Relaxed structures: Cu3W on amorphous SiO2

The learned potential PET-MAD made the oxide and the electrode by melting and quenching. DFT then relaxed the atoms toward forces of 0.1 eV/Å.

A periodic stack of oxide and electrode (Cu71O68Si34W24), relaxed in r2SCAN:
197
Lattice="10.5 0 0 0 10.5 0 0 0 26.2613" pbc="T T T"
Si 4.936 1.693 0.105
O 4.463 0.134 0.215
O 1.312 6.195 0.241
Si 1.749 7.761 0.201
O 3.636 2.615 0.293
O 5.936 8.46 0.259
O 7.849 3.812 0.439
Si 4.457 9.059 0.616
O 8.35 9.615 0.56
Si 2.27 3.093 0.985
Si 7.299 8.539 1.132
O 6.115 1.935 1.182
O 8.092 7.107 1.235
O 1.321 8.649 1.479
Si 7.486 2.699 1.602
O 1.63 1.855 1.792
O 8.676 1.605 1.864
O 2.612 4.276 2.039
O 4.235 8.932 2.222
O 6.832 8.871 2.646
Si 8.365 6.513 2.699
O 9.39 5.21 2.876
O 10.071 9.864 2.892
Si 1.093 9.217 2.997
O 7.153 3.364 3.059
Si 9.311 0.794 3.15
Si 5.368 9.156 3.34
Si 1.498 1.599 3.392
O 1.954 0.026 3.54
O 4.616 3.526 3.549
O 6.97 6.224 3.497
Si 3.11 4.095 3.568
O 5.495 0.221 3.746
O 10.445 1.745 3.82
O 9.254 7.35 3.833
O 1.546 7.946 3.913
O 8.14 0.594 4.228
O 2.28 2.799 4.181
Si 6.046 3.405 4.247
O 3.026 5.559 4.257
Si 9.76 5.859 4.377
O 5.066 8.308 4.669
Si 6.655 0.576 4.824
Si 2.017 6.706 4.886
O 0.675 5.753 5.055
Si 7.093 5.903 5.106
O 6.248 2.105 5.236
O 6.137 4.627 5.306
O 8.617 5.346 5.423
O 6.63 9.903 5.953
O 6.827 7.145 6.091
Si 5.751 8.445 6.207
O 2.468 7.233 6.305
Cu 3.562 1.552 6.828
Cu 9.235 1.512 7.167
Cu 1.288 0.639 7.371
Cu 6.844 2.512 7.432
Cu 2.088 3.376 7.383
Cu 3.967 7.561 7.494
Cu 8.791 3.983 7.58
Cu 9.91 9.593 7.718
Cu 1.551 8.406 7.8
Cu 7.539 0.007 7.875
Cu 0.493 5.131 7.931
Cu 4.571 3.441 8.136
Cu 3.444 9.928 8.084
Cu 7.724 6.22 8.196
Cu 5.306 0.981 8.445
Cu 9.855 7.261 8.372
Cu 3.055 5.429 8.563
Cu 5.573 8.839 8.6
W 0.201 2.421 8.937
W 2.845 1.793 9.243
Cu 6.46 4.434 9.188
Cu 7.99 8.525 9.216
Cu 5.032 6.382 9.519
W 8.093 2.498 9.639
Cu 1.252 6.768 9.663
W 1.444 10.129 9.797
W 9.413 0.238 9.88
Cu 3.286 8.071 9.912
W 9.237 4.874 10.017
W 1.424 4.25 10.112
Cu 6.725 10.469 10.182
Cu 4.181 10.297 10.477
Cu 5.583 1.995 10.633
Cu 7.248 6.613 10.563
W 4.156 4.088 10.695
Cu 9.712 7.454 10.775
Cu 5.688 8.361 10.961
Cu 1.225 1.769 11.204
Cu 2.771 6.201 11.546
Cu 1.315 8.26 11.642
W 6.912 4.003 11.741
Cu 3.471 1.73 11.825
W 8.113 9.082 11.82
W 9.777 3.086 11.976
Cu 0.477 5.753 12.113
W 7.782 1.393 12.203
W 5.212 5.977 12.191
Cu 2.382 10.24 12.42
W 10.242 10.456 12.382
Cu 3.842 8.331 12.477
Cu 2.194 3.812 12.554
Cu 5.635 10.35 12.563
W 8.481 5.836 12.668
W 4.997 3.136 13.196
W 6.637 7.832 13.517
W 9.784 7.927 13.558
Cu 1.931 7.245 13.726
W 1.293 1.734 13.754
Cu 3.938 0.89 14.11
W 0.049 4.161 14.178
Cu 3.158 5.228 14.216
W 7.971 3.603 14.332
Cu 6.517 1.267 14.44
Cu 9.353 1.497 14.451
W 5.938 5.135 14.513
W 8.158 9.696 14.544
Cu 4.337 7.327 14.628
Cu 2.831 9.277 14.68
Cu 0.385 9.949 14.873
Cu 5.464 9.566 15.045
Cu 3.127 2.982 15.089
W 8.185 6.478 15.222
Cu 0.454 6.454 15.362
Cu 2.088 0.709 16.018
Cu 5.602 2.851 15.968
Cu 0.351 2.438 16.21
Cu 1.695 4.572 16.312
Cu 2.724 6.778 16.32
Cu 9.725 8.305 16.37
Cu 4.234 4.806 16.47
Cu 4.433 0.793 16.564
Cu 8.281 2.47 16.636
Cu 9.538 4.61 16.603
Cu 5.722 6.805 16.587
Cu 9.387 0.257 16.687
Cu 6.874 0.499 16.677
Cu 7.318 8.599 16.695
Cu 7.026 4.661 16.807
Cu 1.51 8.808 16.819
Cu 4.027 8.8 16.795
Cu 2.699 2.566 17.43
Cu 0.495 6.408 17.685
Cu 8.44 6.569 17.707
Cu 2.798 10.478 18.123
Cu 0.59 3.816 18.251
O 4.152 4.949 20.238
O 2.763 10.107 20.192
O 2.826 2.453 20.319
O 7.367 0.756 20.376
O 4.45 7.718 20.409
O 5.339 2.645 20.73
O 9.45 9.489 20.655
Si 3.956 3.481 20.937
Si 4.008 9.222 20.88
O 5.089 10.434 20.868
Si 2.42 1.042 21.011
Si 6.016 1.251 21.142
O 0.82 0.987 21.164
Si 4.404 6.263 21.199
Si 8.099 10.159 21.323
Si 10.362 10.334 21.75
O 7.019 9.156 22.021
O 5.73 5.865 22.119
O 3.136 6.289 22.23
O 9.022 0.469 22.449
O 3.22 1.001 22.442
O 3.497 8.963 22.398
O 3.483 3.755 22.481
O 6.522 1.477 22.674
O 0.665 9.416 22.795
Si 3.133 5.102 23.349
Si 3.615 10.227 23.404
Si 6.426 9.035 23.551
Si 5.802 6.045 23.776
O 5.736 7.643 23.874
O 5.182 10.092 23.888
Si 6.914 2.002 24.147
O 7.851 3.317 24.065
O 1.717 5.084 24.119
O 4.418 5.373 24.336
O 7.803 9.131 24.393
Si 0.926 9.617 24.382
O 2.429 10.262 24.522
O 7.077 5.587 24.687
O 5.502 2.185 24.924
O 10.175 10.421 25.037
O 7.783 1.054 25.125
O 0.959 8.202 25.119
Si 8.149 4.446 25.202
O 9.695 5.001 25.175
Si 8.592 10.194 25.325
Si 0.809 5.014 25.481
O 1.188 3.608 26.176
O 3.334 8.1 26.211

A periodic stack of oxide and electrode (Cu71O68Si34W24), relaxed in r2SCAN:
197
Lattice="10.5 0 0 0 10.5 0 0 0 27.2077" pbc="T T T"
O 1.761 6.164 0.07
O 4.034 0.342 0.247
O 3.049 3.897 0.722
O 5.631 8.872 0.979
O 10.357 7.798 1.135
Si 7.012 8.058 1.108
Si 0.847 6.538 1.367
O 8.168 9.135 1.419
Si 4.621 10.024 1.494
O 0.016 5.165 1.649
O 2.002 1.656 1.905
O 10.398 10.364 1.957
Si 2.781 3.089 2.128
Si 9.636 8.938 2.055
O 3.341 9.204 2.077
O 6.861 6.908 2.273
O 5.354 0.619 2.441
Si 0.609 1.166 2.619
O 10.184 2.534 2.617
O 1.769 7.062 2.61
O 4.137 2.834 2.945
Si 0.192 4.076 2.853
O 4.294 6.843 2.939
Si 3.069 7.918 3.023
O 1.802 3.978 3.073
Si 5.775 7.223 3.432
O 9.397 8.377 3.566
Si 4.935 1.612 3.663
O 5.885 8.86 3.735
O 0.946 0.64 4.118
O 9.948 4.768 4.068
O 6.123 2.275 4.529
O 2.976 8.566 4.506
O 3.97 0.686 4.601
O 6.032 6.899 5.029
O 7.572 4.491 5.188
Si 9.169 8.297 5.173
Si 6.163 8.54 5.335
Si 9.081 5.043 5.383
Si 3.546 9.831 5.369
O 9.259 6.697 5.626
Si 0.72 0.179 5.653
O 7.708 8.856 5.695
Si 6.856 3.099 5.764
O 10.278 9.337 5.761
O 4.928 9.268 6.128
O 8.122 2.143 6.217
O 2.216 10.249 6.254
O 0.14 1.459 6.423
O 9.772 4.096 6.532
O 5.887 3.441 6.987
Si 9.502 2.474 7.113
Cu 0.614 6.964 7.39
Cu 3.388 7.007 7.902
Cu 1.895 8.959 8.137
Cu 2.429 4.817 8.223
Cu 5.1 4.91 8.249
Cu 10.375 4.767 8.422
Cu 8.058 0.85 8.478
Cu 5.77 2.232 8.584
Cu 1.564 2.307 8.736
Cu 8.857 6.759 8.7
Cu 4.993 8.608 8.833
Cu 7.467 8.922 8.945
Cu 10.039 8.863 8.917
Cu 3.783 0.601 9.313
Cu 9.682 2.549 9.398
Cu 3.762 3.211 9.478
Cu 8.012 4.565 9.6
Cu 6.512 6.576 9.679
W 1.421 6.805 9.677
Cu 1.107 0.125 9.85
Cu 6.113 0.148 9.897
Cu 3.049 8.869 10.218
W 3.897 6.1 10.276
Cu 7.386 2.27 10.376
W 1.396 4.107 10.493
Cu 5.853 4.316 10.614
W 8.983 10.487 10.721
W 9.885 5.75 10.824
Cu 2.583 1.732 11.024
W 8.37 7.944 11.088
Cu 5.519 8.336 11.144
Cu 5.144 2.045 11.235
W 0.427 8.564 11.39
Cu 0.238 1.689 11.624
Cu 9.054 3.439 11.687
Cu 4.215 0 11.886
W 3.563 4.083 11.952
Cu 7.46 5.565 12.118
Cu 6.857 10.025 12.148
W 1.847 6.343 12.438
Cu 3.207 8.424 12.481
Cu 1.72 10.489 12.54
Cu 7.682 1.651 12.708
W 4.958 6.341 12.724
Cu 5.978 3.579 13.021
W 0.836 4.076 12.967
W 9.691 6.868 13.244
W 9.394 9.877 13.162
Cu 2.66 2.092 13.425
Cu 7.348 7.855 13.504
Cu 5.209 9.035 13.672
Cu 5.137 1.311 13.895
Cu 9.809 2.064 13.879
Cu 8.831 4.413 13.929
Cu 1.143 8.493 13.919
W 3.476 4.626 14.514
Cu 3.167 9.953 14.584
W 6.371 5.437 14.722
W 7.243 10.297 14.729
W 3.553 7.143 14.804
Cu 7.386 2.624 14.898
Cu 0.958 0.39 14.951
W 0.962 5.908 14.959
Cu 1.179 3.139 15.315
Cu 9.342 8.456 15.441
Cu 3.145 1.721 15.677
Cu 5.203 3.116 15.806
Cu 8.822 5.997 15.758
W 6.29 8.041 15.87
W 9.165 0.799 16.069
Cu 9.343 3.377 16.159
Cu 1.566 8.355 16.166
W 5.166 10.428 16.326
W 4.985 5.842 16.747
Cu 3.022 3.814 17.047
Cu 7.233 4.348 16.98
Cu 3.868 8.207 17.141
Cu 2.481 10.394 17.116
W 6.927 1.5 17.21
Cu 0.615 4.593 17.213
Cu 2.393 6.223 17.199
Cu 0.783 1.771 17.252
Cu 10.406 7.054 17.382
W 7.81 9.55 17.465
Cu 0.091 9.747 17.539
Cu 7.871 6.896 17.719
Cu 4.126 1.704 17.888
Cu 5.29 3.674 18.262
Cu 5.886 8.159 18.535
Cu 1.885 8.361 18.536
Cu 9.067 0.893 18.709
Cu 4.195 9.915 18.747
Cu 6.196 5.735 19.003
Cu 9.292 8.425 19.148
Cu 6.497 0.126 19.351
O 0.62 3.156 20.034
O 2.946 2.048 20.813
O 5.453 0.849 21.075
Si 1.353 2.087 21.082
O 6.558 5.6 21.058
O 0.768 0.574 21.189
Si 0.167 4.117 21.317
O 9.046 4.198 21.333
O 0.483 8.291 21.255
Si 4.38 2.077 21.517
O 5.079 3.51 21.584
O 0.709 5.632 21.616
Si 8.011 5.33 21.842
O 8.851 6.704 21.924
Si 10.456 6.985 22.104
Si 0.643 9.726 22.079
O 0.926 3.072 22.349
Si 5.723 4.8 22.288
Si 5.344 0.214 22.609
O 4.615 9.281 22.73
O 4.273 1.412 23.023
O 1.977 9.584 22.994
O 9.772 9.729 22.979
O 7.157 4.682 23.111
O 4.586 5.481 23.178
O 6.719 0.317 23.435
O 0.101 7.407 23.693
Si 3.319 9.057 23.719
O 3.218 7.491 24.105
Si 9.636 8.641 24.21
O 0.323 1.578 24.498
Si 4.267 6.329 24.534
O 8.197 7.936 24.456
O 5.671 7.033 24.949
Si 6.795 0.446 25.069
O 3.621 9.896 25.056
O 8.261 1.023 25.475
O 5.491 1.294 25.542
Si 6.926 7.907 25.47
O 10.043 9.586 25.484
Si 9.868 0.725 25.563
O 2.789 1.773 25.695
Si 1.241 2.231 25.733
O 3.614 5.348 25.66
O 6.552 9.467 25.664
Si 3.991 0.72 25.912
O 1.356 3.846 25.934
Si 2.457 4.807 26.698
O 0.207 1.443 26.808
O 7.33 7.312 26.915

A periodic stack of oxide and electrode (Cu71O68Si34W24), relaxed in r2SCAN:
197
Lattice="10.5 0 0 0 10.5 0 0 0 27.3074" pbc="T T T"
Si 2.488 5.375 0.024
O 0.206 2.091 0.223
Si 1.135 9.571 0.347
O 0.934 5.51 0.512
Si 10.391 6.762 0.559
O 0.703 8.117 0.852
O 3.369 4.579 1.151
O 5.876 8.459 1.193
Si 3.496 2.949 1.286
O 1.15 0.086 1.605
Si 0.757 1.66 1.696
O 9.285 6.685 1.728
O 2.11 2.485 1.996
O 4.727 2.345 2.132
O 6.567 0.35 2.307
Si 6.377 9.221 2.528
O 10.099 1.932 2.809
O 7.811 8.554 3.008
Si 5.823 1.605 3.065
Si 8.912 7.346 3.156
O 5.104 9.032 3.54
O 6.732 2.829 3.651
O 8.244 6.134 3.991
O 10.328 7.677 3.952
O 2.808 0.182 4.159
O 5.239 0.906 4.411
Si 9.949 2.404 4.359
O 9.945 4.034 4.395
Si 4.303 10.072 4.514
O 4.194 4.874 4.915
O 0.706 1.733 5.096
Si 8.99 5.181 5.052
O 1.84 6.009 5.098
O 8.521 1.994 5.166
Si 7.132 3.001 5.227
Si 0.635 7.1 5.27
Si 2.178 1.099 5.381
O 3.188 2.36 5.595
O 7.778 4.394 5.77
Si 4.208 3.553 5.92
Si 3.234 5.782 5.943
O 9.928 6.163 5.986
O 4.109 9.398 5.952
O 5.731 2.97 6.089
O 1.294 8.33 6.081
O 2.059 0.145 6.676
O 3.57 7.15 6.698
Cu 8.382 0.748 6.917
Si 2.779 8.863 6.874
O 3.42 4.502 7.075
Cu 6.638 9.428 7.812
Cu 0.57 0.592 7.99
Cu 9.71 6.352 8.133
Cu 9.519 2.671 8.161
Cu 0.504 8.48 8.241
Cu 4.939 7.52 8.489
Cu 7.48 7.139 8.676
Cu 7.741 4.446 8.782
Cu 7.469 1.742 9.045
W 8.761 9.951 8.998
Cu 2.716 8.61 9.226
Cu 4.799 9.892 9.232
Cu 5.543 3.266 9.325
Cu 3.374 4.699 9.265
W 1.329 2.8 9.421
Cu 1.308 6.326 9.5
Cu 9.965 4.623 9.798
Cu 2.805 0.555 9.862
Cu 5.814 5.671 9.865
W 9.563 7.838 10.211
W 0.389 10.215 10.357
W 9.756 2.049 10.599
W 6.378 8.374 10.597
Cu 5.897 1.012 10.722
Cu 3.729 6.674 10.674
Cu 3.741 2.726 10.752
Cu 8.007 5.872 10.807
Cu 7.245 3.361 10.968
W 1.731 4.446 11.3
Cu 1.691 7.679 11.439
W 8.19 10.095 11.432
Cu 3.972 8.979 11.458
Cu 1.664 1.762 11.702
Cu 4.7 4.711 11.828
Cu 10.306 6.207 11.955
Cu 3.865 0.79 12.127
Cu 9.187 4.129 12.21
Cu 1.925 9.813 12.412
Cu 10.237 8.699 12.594
Cu 10.27 0.595 12.745
Cu 5.733 2.58 12.722
W 7.901 7.729 12.741
Cu 8.1 1.819 12.828
W 5.371 7.2 12.839
Cu 6.979 5.098 12.863
Cu 3.072 6.112 13.14
W 6.043 10.137 13.064
Cu 0.286 2.857 13.316
W 2.984 3.397 13.409
Cu 0.94 5.053 13.805
Cu 1.203 7.418 13.95
Cu 1.821 1.037 14.033
Cu 9.182 5.744 14.13
Cu 8.548 10.058 14.051
W 3.655 9.273 14.281
W 4.3 1.468 14.543
Cu 7.947 3.584 14.528
W 5.098 4.463 14.584
Cu 0.557 9.697 14.823
Cu 9.747 1.439 14.997
Cu 9.346 7.979 15.028
W 6.697 8.535 15.055
W 6.812 1.311 15.151
W 4.428 7.091 15.348
W 7.014 6.062 15.428
Cu 10.134 3.847 15.512
W 2.698 5.057 15.64
W 1.841 2.63 16.006
Cu 0.313 6.283 16.067
Cu 2.079 8.037 16.057
W 5.077 10.156 16.276
W 2.45 0.069 16.499
Cu 8.337 10.154 16.555
W 4.296 2.658 16.69
Cu 6.75 3.727 16.685
Cu 8.705 2.376 16.917
Cu 8.866 5.082 17.1
Cu 4.883 5.285 17.112
Cu 0.022 8.779 17.147
Cu 0.049 0.734 17.197
Cu 8.338 7.561 17.224
Cu 5.857 7.785 17.478
Cu 0.758 4.41 17.632
Cu 6.462 1.456 17.807
Cu 2.3 6.476 17.86
Cu 3.623 8.622 17.965
Cu 6.891 5.751 18.28
Cu 1.978 1.944 18.412
Cu 3.054 4.214 18.352
Cu 10.327 6.668 18.403
Cu 4.079 0.65 18.51
Cu 1.581 9.944 18.708
Cu 5.411 3.629 18.834
Cu 4.476 6.427 19.07
O 7.49 1.304 19.922
O 9.843 2.417 20.531
O 9.983 10.236 20.569
Si 8.99 1.042 20.683
O 10.48 7.475 20.883
O 0.542 4.801 21.169
O 5.595 0.002 21.283
Si 6.689 1.2 21.404
Si 10.194 8.946 21.58
Si 10.321 3.427 21.697
Si 0.561 6.279 21.863
O 8.167 0.928 22.108
O 8.773 8.796 22.302
O 6.002 2.304 22.41
O 2.032 6.779 22.355
O 3.679 8.873 22.381
O 0.995 9.16 22.569
Si 4.971 9.8 22.63
O 0.825 2.569 22.652
O 9.071 3.896 22.657
Si 2.309 8.255 23.003
O 10.111 6.2 23.191
O 6.236 8.984 23.229
O 4.528 0.52 23.62
Si 7.822 8.947 23.579
Si 5.375 1.896 23.878
Si 9.492 4.871 23.907
Si 0.741 2.635 24.272
O 4.511 3.086 24.546
O 8.062 7.647 24.452
O 8.249 10.213 24.471
O 2.494 8.129 24.613
O 0.217 4.124 24.672
O 10.199 1.594 24.897
O 2.147 2.239 24.919
O 6.467 1.54 25.008
O 8.302 5.196 24.955
Si 3.311 3.078 25.637
Si 7.425 0.43 25.656
Si 8.209 6.66 25.68
O 2.74 4.556 25.949
O 4.772 8.295 25.983
Si 3.178 8.178 26.089
Si 9.986 1.141 26.426
O 9.609 6.856 26.46
O 6.751 9.745 26.492
O 0.047 10.131 26.595
O 8.403 1.187 26.687
O 6.962 6.987 26.657
Si 6.091 8.347 26.909
O 2.57 9.437 26.914
O 2.958 6.866 26.997
O 3.677 2.39 27.065

A periodic stack of oxide and electrode (Cu71O68Si34W24), relaxed in r2SCAN:
197
Lattice="10.5 0 0 0 10.5 0 0 0 26.5364" pbc="T T T"
Si 1.517 1.879 0.07
O 3.658 8.357 0.059
Si 7.495 3.669 0.161
O 6.161 4.566 0.288
O 0.129 2.435 0.7
O 8.806 4.4 0.761
Si 4.692 5.005 0.798
O 8.192 8.403 0.791
O 7.317 2.313 1.032
O 2.705 1.858 1.13
O 0.825 4.907 1.299
Si 10.151 3.801 1.425
O 4.708 6.451 1.541
Si 3.632 7.667 1.541
O 4.125 3.931 1.859
O 2.159 7.1 1.873
O 5.101 1.485 2.078
Si 9.1 8.32 2.116
Si 3.768 2.394 2.208
O 10.03 7.006 2.218
O 10.061 9.618 2.192
Si 0.925 6.178 2.308
Si 6.617 1.91 2.431
O 3.992 8.765 2.661
O 9.917 3.572 3.02
O 7.475 0.745 3.166
O 0.962 1.041 3.292
O 8.068 8.433 3.363
O 6.532 3.148 3.506
Si 0.182 10.162 3.573
O 3.177 2.307 3.712
O 7.483 5.896 3.736
O 1.079 5.487 3.783
Si 4.457 8.923 4.199
Si 0.189 4.217 4.307
Si 7.205 7.431 4.251
O 1.123 9.055 4.257
O 5.697 7.897 4.432
Si 1.861 1.732 4.466
O 4.866 10.459 4.473
Si 8.103 0.643 4.678
O 9.531 10.459 4.68
O 1.056 3.051 5.032
Si 6.804 3.007 5.106
O 8.208 2.174 5.247
Si 8.079 5.467 5.221
O 9.553 4.843 5.293
O 3.353 8.598 5.341
O 2.124 0.561 5.572
O 7.915 7.048 5.734
Si 1.896 9.355 5.716
O 7.082 10.39 5.692
O 5.641 2.13 5.803
O 6.996 4.432 5.836
Si 5.553 0.495 5.852
O 4.797 0.04 7.172
Cu 0.94 7.887 7.262
Cu 8.812 7.91 7.459
Cu 4.271 8.641 7.632
Cu 1.819 5.516 7.922
Cu 9.375 2.034 8.01
Cu 5.308 6.429 7.967
Cu 9.943 5.873 8.084
Cu 10.223 9.839 8.145
Cu 2.594 3.116 8.315
Cu 3.411 0.764 8.567
Cu 6.876 2.429 8.565
Cu 6.632 8.557 8.73
Cu 1.028 1.314 8.916
Cu 1.993 9.365 8.888
Cu 8.204 0.195 9.067
Cu 5.788 0.332 9.053
Cu 0.38 3.806 9.137
Cu 8.513 4.066 9.081
Cu 7.585 6.286 9.096
Cu 3.094 7.162 9.129
Cu 3.859 4.898 9.244
Cu 0.55 7.531 9.562
Cu 8.8 8.331 9.78
Cu 4.588 2.422 9.852
Cu 6.139 4.403 9.862
Cu 4.251 9.074 10.015
Cu 5.508 7.039 10.184
Cu 1.702 5.517 10.363
Cu 9.626 5.859 10.49
W 9.607 1.966 10.571
Cu 2.18 3.049 10.682
W 10.465 9.99 10.792
W 2.341 0.454 10.994
W 7.022 1.926 11.03
W 7.08 9.733 11.178
Cu 4.846 0.404 11.299
Cu 8.007 4.434 11.416
Cu 4.267 4.157 11.477
Cu 7.652 7.137 11.539
W 2.063 8.394 11.462
Cu 3.672 6.45 11.563
Cu 0.135 4.093 11.728
Cu 6.005 5.638 12.03
Cu 10.008 7.643 12.071
Cu 3.858 2.127 12.491
W 5.192 8.495 12.477
Cu 8.776 0.471 12.702
W 0.761 1.708 12.692
Cu 1.348 6.01 12.656
Cu 8.778 2.916 13.042
Cu 2.315 3.762 13.12
W 6.232 3.366 13.183
W 0.682 9.712 13.395
W 3.438 10.339 13.522
W 6.082 0.729 13.56
W 7.952 8.653 13.62
Cu 4.245 5.218 13.678
W 8.653 5.719 13.716
W 3.108 7.654 13.909
Cu 6.184 6.623 14.13
Cu 0.17 4.053 14.198
W 0.247 7.245 14.638
W 9.733 1.409 14.92
W 4.295 2.944 14.911
Cu 1.991 1.504 15.032
Cu 2.081 5.296 14.955
W 5.395 8.738 15.187
Cu 8.668 3.766 15.51
Cu 9.732 9.358 15.473
Cu 6.343 4.728 15.572
W 7.469 10.37 15.617
Cu 6.761 2.329 15.653
W 8.262 7.185 15.732
W 2.031 9.176 15.71
W 4.559 0.59 15.897
Cu 4.21 6.023 15.944
Cu 0.61 3.115 16.425
Cu 10.343 5.472 16.395
Cu 2.817 4.059 16.844
Cu 1.987 6.824 16.762
W 0.409 0.493 16.924
Cu 6.131 6.756 17.122
Cu 8.727 1.874 17.292
Cu 0.004 8.089 17.307
Cu 3.969 8.187 17.25
Cu 2.63 1.652 17.448
Cu 4.963 2.969 17.368
Cu 8.021 5.187 17.354
Cu 6.282 9.069 17.659
Cu 6.472 0.963 17.762
Cu 8.683 9.86 17.831
Cu 2.019 9.385 18.227
Cu 8.264 7.479 18.256
Cu 4.252 10.451 18.299
Cu 0.331 2.302 18.625
O 5.162 3.537 19.475
O 7.734 2.777 20.399
O 2.89 1.833 20.631
O 0.048 2.96 20.599
Si 3.974 3.104 20.608
Si 6.351 3.618 20.683
O 2.685 4.147 20.822
Si 1.653 2.874 21.121
O 6.753 5.133 21.085
O 9.367 0.723 21.238
Si 9.095 2.317 21.206
O 8.816 6.767 21.283
O 0.304 8.902 21.294
O 5.202 3.03 21.734
Si 9.867 7.749 22.031
Si 7.565 6.093 22.107
Si 10.021 10.091 22.178
O 1.383 2.582 22.681
O 8.762 2.745 22.718
O 6.665 7.281 22.747
O 8.995 8.953 22.78
O 0.203 6.846 23.086
O 8.146 5.212 23.331
O 0.301 0.238 23.451
O 2.388 4.656 23.741
Si 8.756 3.833 23.912
Si 1.323 3.478 24.014
Si 6.268 8.067 24.104
O 4.891 8.996 24.074
O 10.312 3.993 24.315
O 3.243 7.015 24.29
Si 0.361 7.2 24.672
O 1.1 8.637 24.788
O 7.363 8.959 24.834
Si 2.674 5.669 24.951
Si 0.463 10.104 24.955
O 7.835 3.339 25.14
Si 4.237 7.936 25.148
O 1.895 2.784 25.332
O 5.645 7.06 25.253
O 9.391 7.329 25.321
O 1.208 6.115 25.498
O 9.524 9.98 25.67
Si 8.6 8.668 25.792
O 1.386 0.411 25.971
O 3.639 5.097 26.098
